Relaxed surfaces of InBeSiAl2N5 (P1)

Miller indices refer to the conventional cell with roughly a = 5.3 Å, b = 5.0 Å, c = 8.2 Å, alpha = 90.0°, beta = 109.1°, gamma = 90.0°. A slab's termination, or an adsorbate's site, needn't be the most stable one. Unless it was free, the lattice is the bulk crystal's, which may come from another functional.

A (10-1) slab (12 Al, 6 Be, 6 In, 30 N and 6 Si atoms), relaxed in r2SCAN with the first 24 atoms held:
60
Lattice="5.0119 0 0 -0.0157 8.2115 0 0 0 28.7671" pbc="T T F"
N 3.106 4.523 11.498
Al 4.955 4.752 11.472
Si 2.474 1.212 12.22
N 0.725 1.084 12.335
Be 4.968 7.669 12.443
N 3.194 7.883 12.559
Be 2.508 4.117 13.05
N 0.641 4.175 13.151
N 3.084 2.355 13.408
Al -0.004 2.417 13.473
N 0.599 6.855 13.909
Al 2.476 7.027 14.055
N 3.22 5.316 14.194
Si 4.974 5.278 14.339
Al 2.465 1.814 15.151
N 0.604 1.958 15.158
In -0.01 8.167 15.466
N 2.829 8.166 15.577
N 0.329 4.867 16.03
In 2.493 4.773 16.133
N 3.112 2.809 16.547
Al 4.961 3.038 16.522
Si 2.464 7.709 17.269
N 0.716 7.581 17.385
N 0.792 2.79 7.337
N 3.332 1.422 7.545
Si 2.431 2.808 7.496
Be 4.955 1.407 7.648
N 0.778 5.809 8.27
N 3.114 4.127 8.375
Al 0.043 4.151 8.377
Be 2.375 5.703 8.363
N 0.622 0.34 8.825
Al 2.504 0.444 8.865
N 3.247 6.967 9.091
Si -0.003 6.949 9.233
N 0.585 3.632 10.135
Al 2.444 3.489 10.155
In 0 1.63 10.41
N 2.838 1.627 10.52
N 0.31 6.607 11.012
In 2.482 6.502 11.066
Be 4.967 5.96 17.45
N 3.208 6.171 17.583
Be 2.519 2.372 18.083
N 0.642 2.442 18.205
N 3.076 0.638 18.499
Al 5.004 0.678 18.513
N 0.611 5.152 18.95
Al 2.488 5.357 19.097
N 3.227 3.623 19.232
Si 4.98 3.587 19.342
Al 2.478 0.04 20.313
N 0.602 0.206 20.281
In 4.921 6.417 20.504
N 2.819 6.428 20.583
N 0.339 3.188 21.026
In 2.435 3.071 21.112
Al 4.826 1.461 21.327
N 3.105 1.185 21.657

A (100) slab (12 Al, 6 Be, 6 In, 30 N and 6 Si atoms), relaxed in r2SCAN with the first 24 atoms held:
60
Lattice="5.0119 0 0 -0.0095 8.2291 0 0 0 28.9835" pbc="T T F"
Al 4.961 5.939 11.575
N 3.112 5.775 11.736
N 0.615 0.866 12.209
Al 2.492 1.092 12.219
In 0.006 2.858 12.633
N 2.845 2.925 12.721
Be 2.515 6.406 13.211
N 0.647 6.514 13.255
N 3.227 8.055 13.379
Si 4.98 8.114 13.516
Si 2.48 3.603 14.338
N 0.731 3.572 14.507
N 3.09 5.235 14.575
Al 0.002 5.323 14.588
N 0.344 0.598 15.104
In 2.509 0.587 15.242
Be 4.99 2.355 15.59
N 3.216 2.595 15.551
N 0.611 5.995 16.2
Al 2.471 5.877 16.283
Al 4.968 7.685 16.614
N 3.119 7.52 16.775
N 0.621 2.611 17.248
Al 2.498 2.837 17.257
N 0.626 7.388 7.184
Al 2.388 7.598 7.411
N 2.878 1.126 7.687
In 4.975 1.065 7.651
N 3.247 6.24 8.29
N 0.764 4.81 8.35
Si 0.005 6.324 8.433
Be 2.372 4.778 8.519
Si 2.494 1.872 9.248
N 0.743 1.862 9.422
N 3.097 3.517 9.488
Al 0.018 3.618 9.524
N 0.306 7.111 10.058
In 2.486 7.094 10.251
N 3.208 0.879 10.502
Be 4.98 0.596 10.571
N 0.601 4.241 11.171
Al 2.459 4.124 11.273
In -0.002 4.605 17.641
N 2.846 4.675 17.703
N 0.657 0.008 18.301
Be 2.525 8.167 18.257
N 3.236 1.584 18.444
Si 4.987 1.609 18.545
Si 2.521 5.309 19.386
N 0.769 5.257 19.523
N 3.111 6.963 19.574
Al 0.027 6.994 19.697
N 0.375 2.351 20.152
Be 4.887 4.031 20.271
In 2.527 2.436 20.426
N 3.337 4.324 20.48
Al 2.43 7.762 21.135
N 0.666 7.669 21.267
Al 4.905 1.019 21.425
N 3.18 1.012 21.821

A (101) slab (12 Al, 6 Be, 6 In, 30 N and 6 Si atoms), relaxed in r2SCAN with the first 22 atoms held:
60
Lattice="5.0119 0 0 -0.0033 11.175 0 0 0 25.114" pbc="T T F"
In 2.499 10.736 10.523
In 0.006 4.242 10.881
N 2.845 4.341 10.929
Al 2.492 2.478 11.307
N 0.615 2.272 11.4
N 3.09 7.239 11.542
Al 0.002 7.323 11.514
Si 2.48 5.675 12.066
N 0.731 5.724 12.231
Al 4.968 10.345 12.257
N 3.119 10.27 12.475
N 0.611 8.65 12.65
Al 2.471 8.582 12.777
N 3.236 1.872 12.913
Si 4.989 1.986 13.01
Be 2.524 0.324 13.507
N 0.657 0.44 13.498
N 3.216 5.322 13.603
Be 4.99 5.126 13.747
N 0.344 3.339 14.105
In 2.509 3.391 14.233
In 0.012 8.072 14.591
In 4.975 0.354 7.156
N 2.873 0.456 7.209
N 0.634 9.628 7.668
Al 2.397 9.934 7.758
N 3.127 3.356 7.89
Al 4.898 3.39 8.072
Si 2.521 1.803 8.312
N 0.764 1.842 8.429
N 3.119 6.46 8.681
Al 4.874 6.491 8.748
N 0.639 4.83 8.821
Al 2.503 4.798 8.968
N 3.248 9.199 9.169
Si 4.992 9.33 9.269
Be 2.538 7.626 9.727
N 0.668 7.799 9.769
N 3.209 1.47 9.888
Be 4.959 1.232 10.107
N 0.331 10.684 10.364
N 2.851 8.186 14.597
N 0.616 6.115 15.032
Al 2.493 6.342 15.002
N 3.113 11.068 15.229
Al 0.03 0.004 15.33
Si 2.513 9.507 15.814
N 0.764 9.548 15.937
Al 0.015 2.969 16.127
N 3.16 2.933 16.233
Al 2.414 1.273 16.298
N 0.653 1.297 16.415
N 3.27 5.734 16.625
Si 0.036 5.818 16.714
Be 2.409 4.28 16.874
N 0.804 4.345 17.055
Be 4.904 8.742 17.178
N 3.33 9.101 17.252
N 0.395 7.225 17.681
In 2.475 7.322 17.873

A (301) slab (28 Al, 14 Be, 14 In, 70 N and 14 Si atoms), relaxed in r2SCAN with the first 60 atoms held:
140
Lattice="5.0119 0 0 -0.0223 26.9086 0 0 0 26.8576" pbc="T T F"
N 3.217 16.838 11.629
N 0.316 26.003 11.638
N 3.21 1.139 11.703
N 0.604 4.601 11.704
Be 4.984 0.911 11.787
Al 2.465 4.501 11.807
Al 4.961 6.338 11.794
N 0.605 9.557 11.826
Al 2.483 9.78 11.793
Be 2.505 15.187 11.773
N 0.638 15.301 11.796
Si 4.97 16.921 11.753
N 3.071 22.375 11.791
Al -0.017 22.464 11.787
In 2.48 26.018 11.776
In -0.003 11.593 11.869
N 2.835 11.675 11.943
Si 2.461 20.728 11.863
N 3.112 6.206 11.983
N 0.712 20.729 12.036
N 3.227 8.754 13.17
N 0.325 17.919 13.179
N 3.197 19.964 13.244
N 0.592 23.426 13.245
Al 2.492 1.697 13.334
Be 2.515 7.103 13.313
N 0.647 7.218 13.337
Si 4.98 8.838 13.294
N 3.08 14.291 13.332
Al -0.007 14.381 13.328
In 2.49 17.934 13.317
Be 4.971 19.736 13.327
Al 2.452 23.326 13.348
Al 4.949 25.163 13.335
N 0.615 1.473 13.367
In 0.006 3.51 13.41
Si 2.471 12.644 13.404
N 2.845 3.592 13.484
N 3.1 25.032 13.524
N 0.722 12.646 13.577
N 3.236 0.671 14.711
N 0.335 9.836 14.72
Si 4.989 0.754 14.835
N 3.207 11.881 14.785
N 0.601 15.342 14.786
Si 2.48 4.56 14.945
N 3.09 6.208 14.873
Al 0.002 6.297 14.869
In 2.499 9.851 14.858
Be 4.981 11.652 14.868
Al 2.462 15.243 14.889
Al 4.958 17.08 14.876
N 0.602 20.298 14.908
Al 2.479 20.522 14.875
Be 2.502 25.928 14.854
N 0.635 26.043 14.878
In -0.007 22.335 14.951
N 2.832 22.417 15.025
N 0.731 4.562 15.118
N 3.109 16.948 15.065
N 0.629 6.869 7.188
In 4.951 8.805 7.309
N 2.866 8.91 7.337
Al 2.387 7.129 7.388
N 3.249 5.971 8.501
Si 0.002 6.075 8.63
Si 2.505 9.94 8.739
N 0.769 4.585 8.832
N 3.109 11.548 8.762
N 0.62 25.719 8.756
N 2.884 0.842 8.888
In 4.982 0.769 8.866
N 0.75 9.964 8.85
Al 4.881 11.549 8.937
Al 2.383 25.969 8.927
Be 2.376 4.575 9
N 3.241 24.795 10.043
N 0.301 7.181 10.062
N 0.618 12.727 10.051
N 3.102 3.54 10.186
Al 0.023 3.649 10.221
N 3.188 9.175 10.159
Al 2.484 12.665 10.192
Si 0.001 24.91 10.192
Si 2.502 1.874 10.282
In 2.47 7.173 10.273
Be 4.939 8.896 10.312
N 0.6 17.679 10.302
N 0.748 1.909 10.441
N 3.089 14.339 10.403
Al 4.844 14.344 10.448
N 2.832 19.735 10.424
In 4.935 19.656 10.405
N 0.743 23.396 10.389
Al 2.367 17.949 10.469
Be 2.352 23.407 10.563
Be 4.849 3.495 16.079
N 3.294 3.791 16.215
N 0.359 1.797 16.257
N 0.616 7.217 16.309
Al 2.377 7.243 16.259
N 3.216 19.518 16.278
N 0.602 12.249 16.374
Al 2.478 12.47 16.414
N 0.639 17.948 16.431
Be 2.512 17.861 16.409
Si 4.966 19.558 16.376
N 3.092 25.023 16.381
In 2.518 1.917 16.503
In -0.004 14.252 16.49
N 2.839 14.354 16.529
Si 2.503 23.365 16.538
Al 0.009 25.084 16.494
N 3.138 8.846 16.647
Al -0.006 8.903 16.564
N 0.748 23.347 16.672
Be 2.38 9.966 17.636
Be 4.863 22.279 17.634
Al 4.897 0.725 17.762
N 0.782 9.962 17.832
N 3.255 11.427 17.793
N 0.354 20.604 17.804
N 3.315 22.61 17.802
Al 2.412 26.115 17.756
Si 0.025 11.473 17.904
N 3.109 16.932 17.947
N 0.647 26.055 17.899
N 3.171 0.789 18.147
Si 2.507 15.271 18.073
Al 0.023 16.991 18.052
In 2.507 20.732 18.066
N 0.758 15.276 18.207
N 0.384 12.556 19.228
Be 4.894 14.145 19.167
N 3.322 14.476 19.337
Al 2.426 18.019 19.319
Al 4.888 19.54 19.315
In 2.464 12.593 19.441
N 0.662 17.967 19.458
N 3.163 19.607 19.706
